Relaxed structures from a DFT study of these cases:
- bulk tetragonal (P4mm) PbZr0.5Ti0.5O3; ordered alloy, stress-free
- bulk cubic perovskite SrVO3; stress-free
- a shorted capacitor of tetragonal (P4mm) PbZr0.5Ti0.5O3 (001) between VO2-ended SrVO3(001) electrodes; 17 cation planes thick, ending in PbO, ordered alloy, cubic perovskite SrVO3 strained to fit the film, abrupt single-domain model

They can include metastable forms, forms that only their symmetry keeps from distorting, and reference structures, such as a clean host or a free molecule. Many lattices were held, and may come from another functional. Learned potentials proposed many of the starting structures, and made any amorphous part.

A periodic stack of film and electrode (72 O, 18 Pb, 6 Sr, 8 Ti, 8 V and 8 Zr atoms), relaxed in r2SCAN+rVV10 with its third lattice vector free:
120
Lattice="5.6398 0 0 0 5.6398 0 0 0 48.7615" pbc="T T T"
O 1.365 1.455 1.6
O 4.275 1.455 1.6
O 1.365 4.185 1.6
O 4.275 4.185 1.6
Zr 2.82 0 1.904
Ti 0 2.82 1.959
O 0 2.82 3.731
O 2.82 0 3.886
Pb 0 0 4.217
Pb 2.82 2.82 4.217
O 1.362 1.458 5.816
O 4.278 1.458 5.816
O 1.362 4.181 5.816
O 4.278 4.181 5.816
Zr 2.82 0 6.1
Ti 0 2.82 6.168
O 0 2.82 7.939
O 2.82 0 8.102
Pb 0 0 8.438
Pb 2.82 2.82 8.438
O 1.362 1.458 10.035
O 4.278 1.458 10.035
O 1.362 4.181 10.035
O 4.278 4.181 10.035
Zr 2.82 0 10.313
Ti 0 2.82 10.389
O 0 2.82 12.159
O 2.82 0 12.319
Pb 0 0 12.657
Pb 2.82 2.82 12.657
O 1.362 1.458 14.254
O 4.278 1.458 14.254
O 1.362 4.181 14.254
O 4.278 4.181 14.254
Zr 2.82 0 14.531
Ti 0 2.82 14.607
O 0 2.82 16.377
O 2.82 0 16.539
Pb 0 0 16.878
Pb 2.82 2.82 16.878
O 1.362 1.458 18.476
O 4.278 1.458 18.476
O 1.362 4.181 18.476
O 4.278 4.181 18.476
Zr 2.82 0 18.754
Ti 0 2.82 18.832
O 0 2.82 20.603
O 2.82 0 20.762
Pb 0 0 21.103
Pb 2.82 2.82 21.103
O 1.362 1.458 22.701
O 4.278 1.458 22.701
O 1.362 4.181 22.701
O 4.278 4.181 22.701
Zr 2.82 0 22.979
Ti 0 2.82 23.057
O 0 2.82 24.827
O 2.82 0 24.988
Pb 0 0 25.33
Pb 2.82 2.82 25.33
O 1.362 1.458 26.93
O 4.278 1.458 26.93
O 1.362 4.181 26.93
O 4.278 4.181 26.93
Zr 2.82 0 27.207
Ti 0 2.82 27.288
O 0 2.82 29.059
O 2.82 0 29.216
Pb 0 0 29.559
Pb 2.82 2.82 29.559
O 1.357 1.463 31.157
O 4.283 1.463 31.157
O 1.357 4.177 31.157
O 4.283 4.177 31.157
Zr 2.82 0 31.432
Ti 0 2.82 31.51
O 0 2.82 33.315
O 2.82 0 33.427
Pb 0 0 33.767
Pb 2.82 2.82 33.767
O 1.405 1.414 35.344
O 4.234 1.414 35.344
O 1.405 4.225 35.344
O 4.234 4.225 35.344
V 2.82 0 35.44
V 0 2.82 35.45
O 2.82 0 37.248
O 0 2.82 37.243
Sr 0 0 37.393
Sr 2.82 2.82 37.393
O 1.41 1.41 39.126
O 4.23 1.41 39.126
O 1.41 4.23 39.126
O 4.23 4.23 39.126
V 2.82 0 39.162
V 0 2.82 39.164
O 2.82 0 41.008
O 0 2.82 41.006
Sr 0 0 41.071
Sr 2.82 2.82 41.071
V 2.82 0 42.882
O 1.41 1.41 42.852
O 4.229 1.41 42.852
V 0 2.82 42.891
O 1.41 4.23 42.852
O 4.229 4.23 42.852
O 2.82 0 44.704
O 0 2.82 44.692
Sr 0 0 44.809
Sr 2.82 2.82 44.809
O 1.412 1.408 46.514
O 4.228 1.408 46.514
O 1.412 4.232 46.514
O 4.228 4.232 46.514
V 2.82 0 46.629
V 0 2.82 46.656
O 2.82 0 48.387
O 0 2.82 48.363
Pb 0 0 48.72
Pb 2.82 2.82 48.72
